Relaxed surfaces of Ba4Mo6O19 (I23)

Miller indices refer to the conventional cell with roughly a = 9.5 Å. A slab's termination, or an adsorbate's site, needn't be the most stable one. Unless it was free, the lattice is the bulk crystal's, which may come from another functional.

A (211) slab (12 Ba, 18 Mo and 57 O atoms), relaxed in r2SCAN with the first 34 atoms held:
87
Lattice="8.2078 0 0 0 13.4034 0 0 0 27.1666" pbc="T T F"
O 3.602 2.29 11.449
O 3.587 7.09 11.382
O 3.602 11.113 11.449
Mo 3.49 9.129 11.528
O 0.851 2.07 11.769
O 4.548 4.722 12.405
Ba 4.634 0 12.497
Mo 1.982 10.976 12.594
O 1.812 13.016 12.637
O 1.87 4.411 12.673
O 1.87 8.992 12.673
O 7.342 0 12.771
Ba 7.37 4.648 12.81
Ba 7.37 8.755 12.81
Mo 3.49 3.351 13.127
O 4.548 9.069 13.076
Mo 0.754 0.923 13.463
O 5.192 2.458 13.832
O 0.353 11.139 13.824
O 2.456 1.98 13.884
O 0 6.702 13.996
Ba 2.515 6.702 13.996
O 3.089 11.036 14.108
O 5.825 11.334 14.055
O 7.928 2.264 14.271
Mo 7.454 12.48 14.529
Mo 4.718 10.053 14.864
O 3.587 4.244 14.967
O 0.866 0 15.22
O 6.322 0.388 15.251
O 6.338 4.411 15.318
O 6.338 8.992 15.318
Mo 6.226 2.428 15.397
O 3.587 8.771 15.638
O 5.734 8.928 7.609
O 6.83 3.465 7.917
O 1.836 10.88 8.1
O 7.101 6.309 8.37
O 7.446 11.283 8.822
Ba 4.48 2.161 8.968
O 4.627 6.762 8.969
Mo 6.051 7.951 8.969
Ba 4.673 11.265 8.992
Mo 7.052 4.633 9.181
O 1.878 2.267 9.348
Ba 1.846 6.771 9.264
O 8.016 8.628 9.286
Mo 0.66 10.306 9.251
O 5.459 0.105 9.883
O 2.382 9.165 9.978
O 0.448 4.565 10.109
O 3.273 4.607 10.051
Ba 7.993 0.246 10.158
O 5.312 9.05 10.314
O 5.933 3.907 10.42
Mo 4.735 5.694 10.74
Mo 1.992 3.257 10.901
O 0.818 11.032 10.938
O 6.395 6.488 10.962
Ba 7.328 6.786 16.324
O 7.374 11.419 16.285
Mo 4.744 4.206 16.384
O 4.64 6.275 16.366
Ba 1.988 1.95 16.628
O 4.709 11.071 16.587
Ba 1.937 11.361 16.635
O 4.693 2.261 16.662
O 1.912 6.769 16.74
O 7.424 2.223 17.188
Mo 6.307 10.182 17.237
Mo 3.779 7.598 17.282
O 2.878 13.358 17.59
O 5.329 8.612 17.732
O 3.186 4.294 17.822
O 8.039 9.087 17.828
Ba 5.211 13.367 17.922
O 0.561 4.645 17.993
O 5.9 4.61 18.124
Mo 2.32 5.806 18.289
O 2.589 9.121 18.322
Mo 7.353 3.603 18.385
O 6.317 11.004 18.763
O 3.78 6.768 19.032
Mo 1.043 8.689 19.118
O 1.075 6.887 19.474
O 7.432 2.973 19.959
O 0.769 9.65 20.473

A (100) slab (12 Ba, 18 Mo and 57 O atoms), relaxed in r2SCAN:
87
Lattice="9.4776 0 0 0 9.4776 0 0 0 29.0282" pbc="T T F"
O 6.199 0.107 7.772
O 3.279 9.371 7.772
O 9.306 3.118 8.015
O 0.172 6.36 8.015
O 0 0 8.178
Ba 6.242 3.201 8.439
Ba 3.236 6.276 8.439
Mo 0 4.739 8.774
Mo 3.41 0.032 9.452
Mo 6.068 9.446 9.452
Mo 0.015 1.264 9.635
O 4.739 4.739 9.572
Mo 9.462 8.213 9.635
O 1.888 1.35 9.659
O 4.755 1.465 9.722
O 4.723 8.013 9.722
O 7.59 8.127 9.659
O 7.58 1.338 9.756
O 1.584 4.699 9.756
O 7.894 4.779 9.756
O 1.897 8.139 9.756
O 0.036 2.885 10.954
O 9.442 6.593 10.954
O 0 0 11.153
Ba 3.29 3.204 11.279
Mo 0 4.739 11.255
Ba 6.187 6.274 11.279
O 3.384 0.131 11.718
O 6.093 9.346 11.718
O 8.117 4.67 12.597
O 1.36 4.807 12.597
Mo 4.739 0 12.958
O 4.739 4.739 13.005
Ba 7.985 1.437 13.055
O 4.847 1.917 13.14
O 4.63 7.56 13.14
Ba 1.492 8.04 13.055
O 2.836 3.427 14.432
O 6.642 6.051 14.432
O 0 0 14.514
O 3.441 0 14.514
O 6.036 0 14.514
O 0 3.245 14.514
Mo 4.739 3.413 14.514
Mo 1.327 4.739 14.514
Mo 8.15 4.739 14.514
Mo 4.739 6.065 14.514
O 0 6.233 14.514
O 6.642 3.427 14.596
O 2.836 6.051 14.596
O 4.63 1.917 15.889
O 4.847 7.56 15.889
Ba 1.492 1.437 15.973
O 4.739 4.739 16.023
Ba 7.985 8.04 15.973
Mo 4.739 0 16.071
O 1.36 4.67 16.431
O 8.117 4.807 16.431
O 6.093 0.131 17.31
O 3.384 9.346 17.31
Ba 6.187 3.204 17.75
Ba 3.29 6.274 17.75
Mo 0 4.739 17.773
O 0 0 17.875
O 9.442 2.885 18.074
O 0.036 6.593 18.074
O 1.897 1.338 19.272
O 4.723 1.465 19.306
O 7.894 4.699 19.272
O 1.584 4.779 19.272
O 4.755 8.013 19.306
O 7.58 8.139 19.272
Mo 9.462 1.264 19.393
O 7.59 1.35 19.369
O 1.888 8.127 19.369
Mo 0.015 8.213 19.393
O 4.739 4.739 19.456
Mo 6.068 0.032 19.576
Mo 3.41 9.446 19.576
Mo 0 4.739 20.254
Ba 3.236 3.201 20.589
Ba 6.242 6.276 20.589
O 0 0 20.851
O 0.172 3.118 21.014
O 9.306 6.36 21.014
O 3.279 0.107 21.256
O 6.199 9.371 21.256

A (211) slab (12 Ba, 18 Mo and 57 O atoms), relaxed in r2SCAN with the first 33 atoms held:
87
Lattice="8.2078 0 0 0 13.4034 0 0 0 28.8272" pbc="T T F"
O 3.089 11.036 12.046
O 7.928 2.264 12.209
Mo 7.454 12.48 12.466
Mo 4.718 10.053 12.802
O 3.587 4.244 12.904
O 0.866 0 13.158
O 6.322 0.388 13.189
Mo 6.226 2.428 13.335
O 6.338 4.411 13.256
O 6.338 8.992 13.256
O 3.587 8.771 13.576
O 7.284 11.423 14.212
Ba 7.37 6.702 14.304
Mo 4.718 4.274 14.401
O 4.548 6.314 14.444
O 4.606 2.29 14.48
O 4.606 11.113 14.48
Ba 1.898 2.053 14.617
O 1.87 6.702 14.578
Ba 1.898 11.35 14.617
O 7.284 2.368 14.883
Mo 6.226 10.053 14.934
Mo 3.49 7.625 15.27
O 3.089 4.437 15.63
O 7.928 9.159 15.638
O 5.192 8.682 15.691
O 2.736 0 15.803
Ba 5.251 0 15.803
O 5.825 4.334 15.915
O 0.353 4.632 15.862
O 2.456 8.966 16.078
Mo 1.982 5.779 16.335
Mo 7.454 3.351 16.671
O 1.868 3.929 7.689
O 3.547 8.334 8.272
O 5.979 9.617 8.681
Mo 1.972 3.068 9.145
Mo 4.344 9.481 9.237
O 3.662 2.25 9.325
O 3.591 11.167 9.338
O 0.549 1.997 9.526
O 1.553 9.518 9.922
O 4.476 4.794 10.365
O 1.746 12.899 10.384
O 1.776 4.344 10.541
Ba 4.596 0.073 10.569
Mo 1.94 11.075 10.646
O 7.272 0.016 10.687
Ba 7.299 4.563 10.79
Ba 7.392 8.817 10.824
O 4.542 8.852 10.964
Mo 3.618 3.426 11.051
Mo 0.637 0.915 11.334
O 2.408 1.904 11.624
O 5.205 2.472 11.737
O 0.356 11.085 11.673
O 0.029 6.667 11.786
Ba 2.57 6.68 11.83
O 5.833 11.297 11.922
O 6.242 10.983 16.718
O 3.61 6.673 17.022
O 0.817 6.953 17.118
O 0.987 2.297 17.179
O 0.907 11.132 17.175
Mo 0.759 9.173 17.282
O 6.522 2.129 17.613
Ba 1.905 13.285 18.234
O 7.279 9.005 18.276
Mo 7.479 11.008 18.34
O 7.445 4.491 18.445
Ba 4.573 8.739 18.41
O 7.333 13.08 18.395
O 4.699 0.171 18.578
Ba 4.759 4.723 18.597
Mo 0.696 3.358 18.687
O 2.047 4.541 18.668
O 1.782 8.815 18.678
Mo 6.382 1.104 19.38
O 5.603 6.762 19.497
O 5.6 10.949 19.486
Ba 7.91 6.968 19.692
O 0.116 11.014 19.823
O 0.233 2.116 19.878
O 5.469 2.431 20.029
Mo 5.03 12.539 20.132
O 3.5 12.572 20.917
O 6.426 13.352 21.043

A (111) slab (16 Ba, 24 Mo and 76 O atoms), relaxed in r2SCAN with the first 44 atoms held:
116
Lattice="13.4034 0 0 6.7017 11.6076 0 0 0 26.3905" pbc="T T F"
Mo 15.831 5.271 11.036
Mo 10.053 6.87 11.036
Mo 14.326 11.075 11.036
O 11.423 6.147 12.095
O 15.771 6.819 12.095
O 13.016 10.249 12.095
O 13.403 2.644 12.153
Ba 4.648 2.684 12.18
Ba 8.755 2.684 12.18
Ba 6.702 6.24 12.18
O 8.992 10.285 12.153
O 17.815 10.285 12.153
Mo 12.48 4.402 12.265
Mo 16.754 8.607 12.265
Mo 10.976 10.206 12.265
O 15.668 4.145 12.739
O 9.159 7.574 12.739
O 15.383 11.496 12.739
Ba 0 0 12.797
O 6.702 3.869 13.019
O 4.334 0.112 13.372
O 11.139 3.697 13.372
O 4.632 7.798 13.372
Mo 14.326 3.336 13.772
Mo 9.129 9.14 13.772
Mo 16.754 10.739 13.772
O 10.946 0.971 13.869
O 2.07 1.643 13.869
O 13.403 5.094 13.885
O 7.09 8.994 13.869
O 11.113 9.061 13.885
O 15.694 9.061 13.885
O 13.016 2.51 14.831
O 18.125 10.017 14.831
O 9.069 10.688 14.831
O 4.411 2.547 14.889
O 8.992 2.547 14.889
O 6.702 6.514 14.889
Ba 11.35 6.553 14.916
Ba 15.457 6.553 14.916
Ba 13.403 10.109 14.916
Mo 3.351 0.869 15.001
Mo 10.976 2.468 15.001
Mo 5.779 8.271 15.001
O 2.593 2.574 7.387
O 7.639 8.084 7.397
O 9.901 0.874 7.469
O 11.092 11.278 7.846
O 11.48 3.946 7.851
O 17.643 7.973 7.851
O 7.067 1.011 8.086
O 4.083 4.978 8.066
O 8.97 5.586 8.073
Mo 3.521 3.345 8.595
Mo 7.839 6.891 8.603
Mo 8.757 1.348 8.651
Mo 5.428 0.281 9.044
Mo 10.44 4.551 9.049
Mo 4.235 6.77 9.049
O 4.853 2.231 9.138
O 9.051 3.074 9.159
O 6.208 6.302 9.158
Ba 13.349 2.462 9.443
Ba 17.991 10.345 9.438
Ba 8.862 10.425 9.444
O 11.056 6.305 9.481
O 15.814 6.427 9.478
O 13.32 10.475 9.485
O 0 0.001 9.959
O 2.386 3.354 10.011
O 8.414 7.868 10.023
O 9.342 0.42 10.103
Ba 13.402 7.742 10.446
O 11.366 3.809 10.576
O 17.827 7.935 10.575
O 11.017 11.498 10.571
O 6.905 1.136 10.839
O 4.23 5.065 10.844
O 8.973 5.411 10.851
O 13.894 5.084 10.987
O 10.866 8.647 10.985
O 15.459 9.488 10.99
O 9.09 8.002 15.385
Ba 6.688 3.816 15.51
O 15.358 3.879 15.463
O 15.821 11.313 15.495
O 11.216 4.053 16.302
O 17.701 7.625 16.345
O 12.972 7.887 16.285
O 11.243 11.483 16.27
O 8.888 5.582 16.527
Mo 9.118 1.18 16.624
O 11.077 1.339 16.645
O 2.118 1.363 16.556
Mo 3.119 3.014 16.633
Mo 7.821 7.359 16.564
O 7.09 1.08 16.68
O 4.201 4.807 16.734
O 6.69 8.944 16.686
Mo 9.916 4.482 17.519
Mo 5.58 0.571 17.625
Mo 4.727 6.324 17.576
Ba 18.033 10.451 17.645
Ba 8.569 10.576 17.629
Ba 13.345 2.348 17.694
O 6.521 6.219 17.732
O 4.674 2.116 17.778
O 8.912 3.03 17.795
O 8.917 7.9 17.959
O 9.146 0.319 18.163
O 2.342 3.455 18.162
O 13.289 0.035 18.325
Ba 11.683 8.103 18.308
O 10.729 5.358 18.791
O 12.219 10.824 18.761
O 3.882 6.648 19.018

A (111) slab (16 Ba, 24 Mo and 76 O atoms), relaxed in r2SCAN with the first 44 atoms held:
116
Lattice="13.4034 0 0 6.7017 11.6076 0 0 0 26.3905" pbc="T T F"
Mo 15.831 5.271 11.036
Mo 10.053 6.87 11.036
Mo 14.326 11.075 11.036
O 11.423 6.147 12.095
O 15.771 6.819 12.095
O 13.016 10.249 12.095
O 13.403 2.644 12.153
Ba 4.648 2.684 12.18
Ba 8.755 2.684 12.18
Ba 6.702 6.24 12.18
O 8.992 10.285 12.153
O 17.815 10.285 12.153
Mo 12.48 4.402 12.265
Mo 16.754 8.607 12.265
Mo 10.976 10.206 12.265
O 15.668 4.145 12.739
O 9.159 7.574 12.739
O 15.383 11.496 12.739
Ba 0 0 12.797
O 6.702 3.869 13.019
O 4.334 0.112 13.372
O 11.139 3.697 13.372
O 4.632 7.798 13.372
Mo 14.326 3.336 13.772
Mo 9.129 9.14 13.772
Mo 16.754 10.739 13.772
O 10.946 0.971 13.869
O 2.07 1.643 13.869
O 13.403 5.094 13.885
O 7.09 8.994 13.869
O 11.113 9.061 13.885
O 15.694 9.061 13.885
O 13.016 2.51 14.831
O 18.125 10.017 14.831
O 9.069 10.688 14.831
O 4.411 2.547 14.889
O 8.992 2.547 14.889
O 6.702 6.514 14.889
Ba 11.35 6.553 14.916
Ba 15.457 6.553 14.916
Ba 13.403 10.109 14.916
Mo 3.351 0.869 15.001
Mo 10.976 2.468 15.001
Mo 5.779 8.271 15.001
O 9.899 0.962 7.407
O 2.602 2.559 7.388
O 7.609 8.068 7.379
O 11.475 3.945 7.855
O 17.655 7.965 7.857
O 11.09 11.303 7.854
O 7.062 1.047 8.059
O 4.085 4.975 8.057
O 8.965 5.581 8.056
Mo 8.752 1.375 8.604
Mo 3.523 3.345 8.592
Mo 7.835 6.883 8.587
Mo 5.435 0.289 9.052
Mo 10.44 4.559 9.052
Mo 4.236 6.762 9.055
O 4.851 2.233 9.15
O 9.052 3.082 9.16
O 6.21 6.294 9.159
Ba 13.348 2.463 9.442
Ba 18 10.33 9.441
Ba 8.868 10.429 9.446
O 11.059 6.313 9.472
O 15.812 6.426 9.472
O 13.339 10.48 9.471
O 0 0.001 9.959
O 9.308 0.382 10.021
O 2.38 3.364 10.003
O 8.432 7.865 9.994
Ba 13.402 7.742 10.446
O 11.366 3.815 10.575
O 17.825 7.932 10.577
O 11.027 11.481 10.573
O 6.903 1.139 10.829
O 4.235 5.065 10.833
O 8.971 5.408 10.833
O 13.894 5.084 10.996
O 10.862 8.646 10.991
O 15.461 9.49 11
O 9.086 8.008 15.388
Ba 6.701 3.819 15.509
O 15.348 3.885 15.474
O 15.823 11.322 15.499
O 11.222 4.045 16.307
O 17.694 7.631 16.346
O 12.958 7.896 16.296
O 11.26 11.461 16.274
O 8.887 5.582 16.514
Mo 9.161 1.189 16.617
O 2.15 1.348 16.568
O 11.112 1.299 16.622
Mo 3.121 3.019 16.62
Mo 7.816 7.357 16.556
O 7.094 1.06 16.688
O 4.2 4.815 16.72
O 6.685 8.946 16.691
Mo 9.923 4.497 17.519
Mo 5.574 0.6 17.605
Mo 4.726 6.324 17.569
Ba 8.561 10.56 17.63
Ba 13.353 2.339 17.691
O 6.517 6.212 17.734
Ba 18.033 10.446 17.669
O 4.724 2.156 17.816
O 8.934 3.037 17.8
O 8.914 7.895 17.96
O 9.182 0.355 18.176
O 2.367 3.445 18.163
O 13.299 0.033 18.337
Ba 11.668 8.107 18.313
O 10.745 5.387 18.778
O 12.253 10.898 18.785
O 3.885 6.643 19.014

A (110) slab (8 Ba, 12 Mo and 38 O atoms), relaxed in r2SCAN with the first 28 atoms held:
58
Lattice="8.2078 0 0 -2.7359 7.7384 0 0 0 29.4876" pbc="T T F"
O 0.851 5.125 12.234
O 0 0 12.622
Ba 2.515 0 12.622
Ba -0.838 2.371 12.622
O 1.87 2.644 12.622
O 3.602 5.094 12.622
O 4.548 2.51 13.01
Mo 1.982 4.402 13.545
O 1.812 6.147 14.602
O 0.353 3.929 14.691
Ba 4.634 6.553 14.675
O 6.338 1.322 14.912
O 3.089 3.697 14.886
O -0.866 6.416 14.912
Mo 4.718 2.468 15.05
O 5.825 3.982 14.99
O 3.587 0.971 15.079
Mo -0.754 4.738 15.973
Mo 0.754 6.87 15.973
Mo 6.226 1.402 16.896
O 2.456 7.574 16.866
O 4.606 2.547 17.033
O -0.924 2.95 16.956
O 0.866 5.191 17.033
O 7.928 0.276 17.059
Ba 1.898 2.684 17.27
O -1.885 5.512 17.254
O -0.28 7.627 17.343
O 5.459 0.003 7.822
O 7.179 2.836 7.873
O 6.077 5.694 7.98
O 2.658 0.327 8.129
O 4.375 2.607 8.188
Ba 1.73 2.808 8.167
O 0.791 5.225 8.18
Mo -0.633 6.363 8.536
Mo 4.593 0.804 9.03
Mo 6.005 2.907 9.148
O 6.207 1.305 10.171
O -0.38 3.756 10.168
O 1.608 6.88 10.195
O 2.423 4.215 10.331
Mo 0.738 5.191 10.297
O -0.99 6.46 10.36
O 3.403 1.722 10.544
O 5.163 3.902 10.558
Ba 4.496 6.521 10.601
Mo 3.5 3.27 11.683
Mo -1.863 7.143 18.419
O 6.105 1.471 19.073
O 2.786 4.096 19.105
O 0.89 1.279 19.335
Ba 5.113 3.998 19.267
Ba 1.766 6.181 19.294
O 4.483 6.62 19.382
O -1.033 6.32 19.728
Mo 7.473 0.64 19.964
O 7.419 0.677 21.669

A (100) slab (24 Ba, 36 Mo and 114 O atoms), relaxed in r2SCAN:
174
Lattice="9.4776 0 0 0 18.9552 0 0 0 31.0046" pbc="T T F"
O 9.431 12.744 7.959
O 0.041 15.579 7.975
O 1.202 4.585 8.622
O 4.498 1.514 8.754
O 5.026 17.377 8.863
O 7.615 4.977 9.046
Mo 9.471 14.156 8.971
O 4.8 4.864 9.126
Ba 1.539 1.506 9.32
O 4.689 13.901 9.309
Ba 7.979 17.3 9.329
Ba 7.991 8.126 9.408
Ba 1.488 11.122 9.424
O 1.862 14.019 9.404
O 7.584 14.265 9.375
Mo 9.316 4.764 9.69
Mo 4.782 1.409 10.44
O 3.471 9.494 10.396
Mo 6.111 4.788 10.526
O 3.443 6.806 10.521
O 6.048 9.475 10.454
Mo 4.737 17.768 10.507
O 0.024 18.933 10.534
O 3.247 0.031 10.585
O 6.252 0.094 10.605
O 6.109 2.947 10.613
O 3.358 3.038 10.615
O 0.053 6.367 10.626
Mo 6.048 14.253 10.626
O 3.341 16.146 10.602
O 0.001 3.204 10.705
Mo 3.612 4.874 10.65
O 6.098 6.806 10.688
O 9.457 9.528 10.678
O 6.054 12.078 10.679
Mo 3.378 14.371 10.682
O 0.018 12.793 10.833
O 9.416 15.534 10.828
O 6.139 16.051 10.82
O 3.345 12.083 10.917
Mo 4.747 8.162 11.089
Mo 4.73 10.875 11.136
O 7.707 4.797 11.852
O 1.943 4.925 11.896
O 4.804 4.885 12.124
O 7.52 13.993 12.068
O 4.696 14.083 12.094
Mo 9.434 14.171 12.076
O 1.923 14.267 12.063
Ba 8.016 1.446 12.154
Mo 0.102 4.794 12.197
Ba 1.444 8.066 12.237
Ba 1.472 17.462 12.175
Ba 8.005 11.019 12.327
O 4.711 1.382 12.476
O 4.711 17.574 12.499
O 4.597 8 12.826
O 4.919 10.914 12.907
O 0.136 3.441 13.549
O 9.474 6.115 13.587
O 0.059 12.907 13.601
O 9.373 15.499 13.572
Mo 4.73 0.023 13.87
O 9.476 18.943 13.946
Ba 3.327 3.335 13.967
O 9.476 9.466 14.038
Ba 6.153 15.612 13.959
O 2.852 0.032 14.092
Ba 6.29 6.189 14.097
O 2.908 9.557 14.144
Ba 3.217 12.785 14.061
O 6.614 18.941 14.082
O 6.577 9.325 14.161
Mo 4.739 9.475 14.575
O 4.73 1.539 15.317
O 4.743 17.451 15.313
Mo 8.16 0.001 15.448
O 8.209 1.906 15.389
O 1.299 17.058 15.411
O 1.35 1.878 15.516
Mo 0.063 3.409 15.479
O 1.56 4.739 15.502
O 4.817 4.739 15.502
O 8.049 4.739 15.502
Mo 0.063 6.069 15.525
O 1.35 7.6 15.489
O 8.12 11.351 15.457
Mo 9.436 12.932 15.529
O 1.474 14.216 15.502
O 4.694 14.216 15.502
O 7.921 14.216 15.502
Mo 9.436 15.501 15.475
O 8.12 17.082 15.548
Mo 1.31 18.93 15.452
O 8.209 7.572 15.615
Mo 1.31 9.503 15.553
Mo 8.16 9.476 15.557
O 1.299 11.375 15.594
O 4.73 7.939 15.688
O 4.743 10.982 15.691
Mo 4.739 0.003 16.429
O 6.577 0.152 16.844
Ba 6.29 3.288 16.908
O 2.852 9.445 16.913
O 6.614 9.492 16.922
Ba 3.217 15.648 16.944
O 2.908 18.876 16.861
O 9.476 0.011 16.966
Ba 3.327 6.143 17.038
Ba 6.153 12.821 17.046
Mo 4.73 9.455 17.134
O 9.476 9.489 17.058
O 9.474 3.362 17.418
O 9.373 12.934 17.433
O 0.059 15.526 17.404
O 0.136 6.036 17.456
O 4.919 17.519 18.098
O 4.597 1.477 18.179
O 4.711 8.095 18.528
O 4.711 10.859 18.506
Ba 8.005 17.414 18.678
Ba 1.444 1.412 18.767
Mo 0.102 4.684 18.807
Ba 1.472 10.971 18.829
O 4.804 4.593 18.881
Ba 8.016 8.032 18.85
O 1.923 14.166 18.942
O 4.696 14.349 18.911
Mo 9.434 14.262 18.929
O 7.52 14.44 18.937
O 1.943 4.553 19.109
O 7.707 4.681 19.153
Mo 4.747 1.316 19.915
Mo 4.73 17.558 19.869
O 3.345 16.349 20.088
O 6.139 12.382 20.184
O 9.416 12.899 20.177
O 0.018 15.64 20.172
O 6.098 2.671 20.317
O 0.001 6.274 20.299
Mo 3.378 14.062 20.322
O 6.054 16.355 20.325
O 9.457 18.904 20.326
O 0.053 3.111 20.379
Mo 3.612 4.604 20.354
O 3.358 6.44 20.39
O 6.109 6.531 20.392
O 3.247 9.446 20.42
O 6.252 9.384 20.399
O 3.341 12.287 20.403
Mo 6.048 14.18 20.379
O 3.443 2.672 20.484
Mo 6.111 4.69 20.479
O 0.024 9.5 20.47
Mo 4.737 10.665 20.498
O 6.048 0.003 20.551
Mo 4.782 8.069 20.565
O 3.471 18.939 20.608
Mo 9.316 4.714 21.314
Ba 7.991 1.352 21.597
O 7.584 14.168 21.63
O 1.862 14.414 21.6
Ba 1.488 17.311 21.581
Ba 1.539 7.972 21.685
Ba 7.979 11.133 21.675
O 4.689 14.532 21.696
O 4.8 4.613 21.878
O 7.615 4.501 21.958
Mo 9.471 14.276 22.033
O 5.026 11.056 22.141
O 4.498 7.964 22.251
O 1.202 4.892 22.383
O 0.041 12.853 23.03
O 9.431 15.689 23.045
